Relaxed point defects in PbSnP4N8 (Pc)

Each is one defect in a periodic cell, named by the atoms that it adds and removes. Nearby atoms may have rearranged, and its site needn't be the most stable one. Unless it was free, the lattice is the bulk crystal's, which may come from another functional.

Si in place of one P atom (N64P31Pb8SiSn8, charge -1), loosely relaxed in r2SCAN+rVV10:
112
Lattice="9.6253 -7.7598 -0.027 -9.6253 -7.7598 0.027 0.027 -7.7598 -9.6709" pbc="T T T"
N 0.722 -16.067 -9.477
N -4.026 -16.125 -9.391
N 5.626 -16.104 -9.415
N 0.789 -8.368 -9.407
Sn 1.082 -20.357 -8.709
Sn 1.076 -12.65 -8.652
Sn 5.861 -12.657 -8.704
Sn -3.714 -12.641 -8.692
P -1.302 -18.572 -8.43
P 3.548 -18.517 -8.443
P -1.287 -10.768 -8.422
P 3.514 -10.776 -8.434
P -3.691 -16.952 -8.057
Si 1.105 -16.931 -8.076
P 5.949 -16.945 -8.085
P 1.121 -9.185 -8.072
N 0.253 -18.447 -8.036
N -4.48 -10.637 -8.044
N 0.291 -10.619 -8.015
N 5.09 -10.622 -8.029
N 2.78 -17.252 -7.875
N -1.847 -19.984 -7.757
N -2.114 -17.296 -7.845
N -6.586 -12.191 -7.752
N 3.021 -12.198 -7.754
N -2.089 -9.501 -7.834
N 2.703 -9.512 -7.848
N -1.787 -12.189 -7.747
N -4.162 -16.084 -6.769
N 5.467 -16.103 -6.787
N 0.646 -8.321 -6.792
N 0.621 -16.046 -6.712
N -4.524 -13.386 -6.709
N 0.284 -13.353 -6.682
N 5.086 -13.406 -6.73
N 0.266 -5.624 -6.748
N -6.95 -14.451 -6.489
N -2.133 -14.456 -6.485
N 2.658 -14.452 -6.468
N 7.486 -14.478 -6.501
P -6.115 -13.051 -6.45
P 8.3 -13.067 -6.485
P -1.311 -13.05 -6.439
P 3.501 -13.066 -6.447
P 1.107 -6.892 -6.153
P -3.695 -14.664 -6.109
P 1.089 -14.656 -6.075
P 5.919 -14.683 -6.123
Pb 3.454 -16.671 -5.682
Pb -1.261 -16.649 -5.608
Pb -1.279 -8.868 -5.57
Pb 3.521 -8.866 -5.594
N 8.03 -12.197 -5.168
N -6.393 -12.189 -5.13
N -1.601 -12.194 -5.121
N 3.237 -12.191 -5.135
N -4.028 -14.927 -4.559
N 0.776 -7.157 -4.608
N 0.773 -14.891 -4.521
N -4.028 -7.172 -4.548
Sn -3.759 -10.636 -3.852
Sn 1.058 -10.647 -3.852
Sn 5.879 -10.645 -3.869
Sn -8.561 -10.641 -3.835
P -6.125 -12.509 -3.583
P -1.324 -12.505 -3.575
P 3.508 -12.503 -3.588
P -1.318 -4.754 -3.592
P 1.097 -6.333 -3.272
P -3.712 -14.101 -3.22
P 1.102 -14.076 -3.196
N -4.548 -12.667 -3.179
N 5.087 -12.666 -3.193
N 0.255 -12.646 -3.153
P -3.7 -6.344 -3.215
N 0.271 -4.896 -3.217
N -2.131 -13.768 -2.985
N 2.683 -13.743 -2.975
N -2.122 -6.01 -2.998
N 2.683 -6.015 -3.04
N -6.624 -11.091 -2.901
N -1.829 -11.081 -2.92
N 3.009 -11.072 -2.936
N 7.816 -11.085 -2.946
N 0.61 -7.201 -2.012
N 5.436 -7.197 -1.958
N 0.635 -14.943 -1.912
N -4.548 -9.895 -1.875
N 0.254 -9.904 -1.909
N 5.079 -9.884 -1.898
N -4.184 -7.199 -1.927
N 0.266 -2.128 -1.895
N 2.648 -8.821 -1.669
N 7.476 -8.816 -1.676
P -6.137 -10.224 -1.6
P -1.335 -10.233 -1.612
P 3.487 -10.217 -1.627
N -6.964 -8.821 -1.63
N -2.153 -8.823 -1.639
P -1.324 -2.46 -1.618
P -8.528 -8.616 -1.257
P -3.717 -8.616 -1.27
P 1.07 -8.605 -1.312
P 5.913 -8.611 -1.296
Pb 3.474 -6.667 -0.77
Pb -1.294 -14.39 -0.718
Pb -1.235 -6.707 -0.668
Pb -6.109 -6.632 -0.708
N -1.629 -11.113 -0.311
N 3.234 -11.098 -0.32
N -1.589 -3.32 -0.297
N 3.214 -3.329 -0.309

Si in place of one P atom (N64P31Pb8SiSn8, charge +1), loosely relaxed in r2SCAN+rVV10:
112
Lattice="9.6253 -7.7598 -0.027 -9.6253 -7.7598 0.027 0.027 -7.7598 -9.6709" pbc="T T T"
N -4.03 -16.122 -9.45
N 0.515 -16.617 -9.447
N 5.609 -16.121 -9.415
N 0.796 -8.331 -9.368
Sn 1.196 -20.48 -8.791
N 0.317 -18.055 -8.661
Sn -3.702 -12.631 -8.668
Sn 5.924 -12.594 -8.703
P -1.337 -18.434 -8.58
Sn 1.086 -12.638 -8.622
P 3.581 -18.512 -8.384
P -1.269 -10.764 -8.422
P 3.523 -10.757 -8.417
P -3.703 -16.907 -8.088
P 5.969 -16.935 -8.079
N -4.447 -10.638 -8.014
N 0.31 -10.611 -8.02
N 5.111 -10.595 -8.033
P 1.134 -9.166 -8.042
N -2.11 -17.21 -7.896
Si 1.296 -16.807 -7.918
N -1.614 -19.835 -7.781
N 2.89 -17.206 -7.77
N -1.762 -12.191 -7.754
N -2.068 -9.49 -7.844
N 2.718 -9.491 -7.836
N -6.607 -12.156 -7.682
N 3.024 -12.169 -7.727
N 5.518 -16.056 -6.793
N -4.178 -16.042 -6.808
N 0.596 -15.963 -6.71
N -9.276 -13.362 -6.708
N -4.526 -13.343 -6.673
N 5.106 -13.341 -6.727
N 0.66 -8.316 -6.743
N 7.517 -14.37 -6.58
N 0.303 -13.312 -6.615
N -6.926 -14.469 -6.451
N -2.136 -14.448 -6.499
P 8.397 -12.994 -6.497
N 2.684 -14.43 -6.437
P -6.122 -13.051 -6.395
P -1.307 -13.044 -6.439
P 3.516 -13.03 -6.432
P 5.966 -14.615 -6.167
P -3.703 -14.641 -6.116
P 1.136 -6.897 -6.087
P 1.116 -14.606 -6.019
Pb -1.321 -16.57 -5.556
Pb 3.553 -8.866 -5.579
Pb -1.306 -8.849 -5.585
Pb 3.624 -16.558 -5.481
N 8.117 -12.179 -5.153
N -6.446 -12.235 -5.062
N -1.647 -12.203 -5.132
N 3.226 -12.178 -5.107
N -4.034 -14.945 -4.571
N -3.99 -7.138 -4.589
N 0.796 -14.932 -4.488
N 0.785 -7.151 -4.533
Sn 1.083 -10.744 -4.007
Sn -3.81 -10.708 -3.912
Sn 5.88 -10.646 -3.856
Sn -8.558 -10.646 -3.804
P -1.353 -12.539 -3.597
P 3.501 -12.513 -3.562
P -1.295 -4.75 -3.572
P -6.158 -12.543 -3.52
P -3.732 -14.129 -3.22
P 1.096 -14.086 -3.17
N -4.57 -12.698 -3.159
N 0.232 -12.667 -3.192
N 5.085 -12.662 -3.191
P 1.091 -6.37 -3.163
P -3.709 -6.33 -3.235
N 0.26 -4.936 -3.096
N -2.146 -13.809 -2.998
N 2.681 -13.76 -2.962
N -1.914 -11.129 -2.973
N -2.13 -6.005 -2.999
N -6.654 -11.115 -2.864
N 2.978 -11.104 -2.897
N 7.825 -11.084 -2.937
N 2.668 -6.043 -2.921
N 0.189 -9.985 -2.063
N -4.208 -7.205 -1.968
N 5.412 -7.23 -1.961
N 0.627 -14.93 -1.877
N -4.572 -9.911 -1.915
N 5.059 -9.917 -1.884
N 0.61 -7.282 -1.861
N 0.264 -2.112 -1.867
N -2.184 -8.815 -1.753
P -1.408 -10.243 -1.73
N 7.459 -8.83 -1.672
P 3.476 -10.262 -1.597
P -6.15 -10.234 -1.584
N 2.605 -8.876 -1.618
N -6.968 -8.822 -1.603
P -1.32 -2.463 -1.605
P 1.018 -8.787 -1.388
P -3.74 -8.637 -1.334
P 5.894 -8.641 -1.292
P -8.531 -8.603 -1.22
Pb -1.403 -6.654 -0.774
Pb -1.358 -14.433 -0.733
Pb -6.075 -6.682 -0.695
Pb 3.511 -6.692 -0.718
N -1.742 -11.07 -0.397
N 3.223 -11.088 -0.253
N -1.586 -3.334 -0.292
N 3.229 -3.337 -0.288

Si in place of one P atom (N64P31Pb8SiSn8, atomic moments summing to 0.7 μB), loosely relaxed in r2SCAN+rVV10:
112
Lattice="9.6253 -7.7598 -0.027 -9.6253 -7.7598 0.027 0.027 -7.7598 -9.6709" pbc="T T T"
N -4.034 -16.107 -9.408
N 0.793 -16.122 -9.39
N 5.61 -16.12 -9.431
N 0.763 -8.37 -9.429
Sn 1.09 -12.654 -8.702
Sn -3.729 -12.634 -8.664
Sn 5.871 -12.623 -8.714
Sn 1.092 -20.359 -8.596
P 3.513 -10.769 -8.451
P -1.312 -18.515 -8.433
P 3.525 -18.527 -8.436
P -1.298 -10.789 -8.437
P -3.7 -16.923 -8.068
P 1.121 -16.939 -8.058
P 5.945 -16.94 -8.093
N 0.289 -10.66 -8.078
P 1.093 -9.206 -8.09
N 0.27 -18.368 -8.011
N -4.521 -10.614 -8.014
N 5.091 -10.601 -8.042
N -2.112 -17.242 -7.859
N -2.104 -9.524 -7.85
N 2.69 -9.509 -7.894
N -1.845 -19.915 -7.751
N 2.7 -17.281 -7.84
N -1.791 -12.21 -7.757
N 3.019 -12.192 -7.769
N -6.58 -12.197 -7.735
N -4.162 -16.059 -6.782
N 0.651 -16.085 -6.769
N 5.463 -16.078 -6.809
N 0.609 -8.381 -6.82
N 0.295 -13.381 -6.724
N 5.092 -13.378 -6.742
N -9.375 -13.317 -6.706
N -4.468 -13.34 -6.689
N -6.862 -14.466 -6.484
N -2.107 -14.475 -6.477
N 2.683 -14.464 -6.5
N 7.484 -14.445 -6.53
P 3.502 -13.055 -6.466
P 8.295 -13.031 -6.499
P -6.08 -13.074 -6.431
P -1.296 -13.063 -6.449
P -3.676 -14.654 -6.111
P 1.119 -14.661 -6.12
P 5.925 -14.658 -6.149
Si 1.121 -6.913 -6.127
Pb -1.288 -16.638 -5.579
Pb 3.541 -16.637 -5.588
Pb -1.247 -8.856 -5.575
Pb 3.489 -8.824 -5.649
N 8.03 -12.19 -5.16
N -6.372 -12.188 -5.125
N -1.574 -12.2 -5.133
N 3.221 -12.198 -5.146
N -4.014 -14.922 -4.565
N 0.784 -14.921 -4.573
N -4.034 -7.16 -4.572
N 0.738 -7.177 -4.506
Sn -3.741 -10.653 -3.859
Sn 5.872 -10.654 -3.88
Sn 1.067 -10.633 -3.859
Sn -8.559 -10.662 -3.834
P -6.121 -12.511 -3.578
P -1.304 -12.51 -3.585
P 3.496 -12.509 -3.601
P -1.323 -4.75 -3.584
P -3.7 -14.101 -3.224
P 1.105 -14.099 -3.234
N -4.541 -12.669 -3.169
N 0.273 -12.663 -3.177
N 5.076 -12.663 -3.204
P -3.718 -6.34 -3.23
P 1.091 -6.348 -3.209
N 0.255 -4.901 -3.172
N -2.121 -13.765 -2.989
N 2.687 -13.769 -3.006
N -2.137 -6.009 -2.998
N 2.68 -5.997 -3.004
N -6.62 -11.083 -2.913
N -1.801 -11.079 -2.924
N 2.999 -11.084 -2.93
N 7.805 -11.083 -2.949
N 0.629 -14.964 -1.951
N 5.441 -7.205 -1.97
N -4.543 -9.897 -1.886
N 0.267 -9.876 -1.893
N 5.079 -9.899 -1.905
N -4.195 -7.2 -1.945
N 0.65 -7.167 -1.877
N 0.264 -2.148 -1.899
N 2.662 -8.817 -1.654
N 7.479 -8.819 -1.677
P -6.132 -10.228 -1.608
P -1.32 -10.213 -1.623
P 3.486 -10.221 -1.631
N -6.963 -8.825 -1.628
N -2.153 -8.814 -1.647
P -1.329 -2.469 -1.62
P -8.532 -8.627 -1.271
P -3.722 -8.616 -1.284
P 1.099 -8.61 -1.267
P 5.912 -8.617 -1.307
Pb 3.504 -6.626 -0.77
Pb -1.292 -14.423 -0.732
Pb -6.117 -6.65 -0.719
Pb -1.317 -6.632 -0.733
N -1.584 -11.084 -0.308
N 3.218 -11.086 -0.311
N -1.615 -3.346 -0.313
N 3.231 -3.349 -0.327
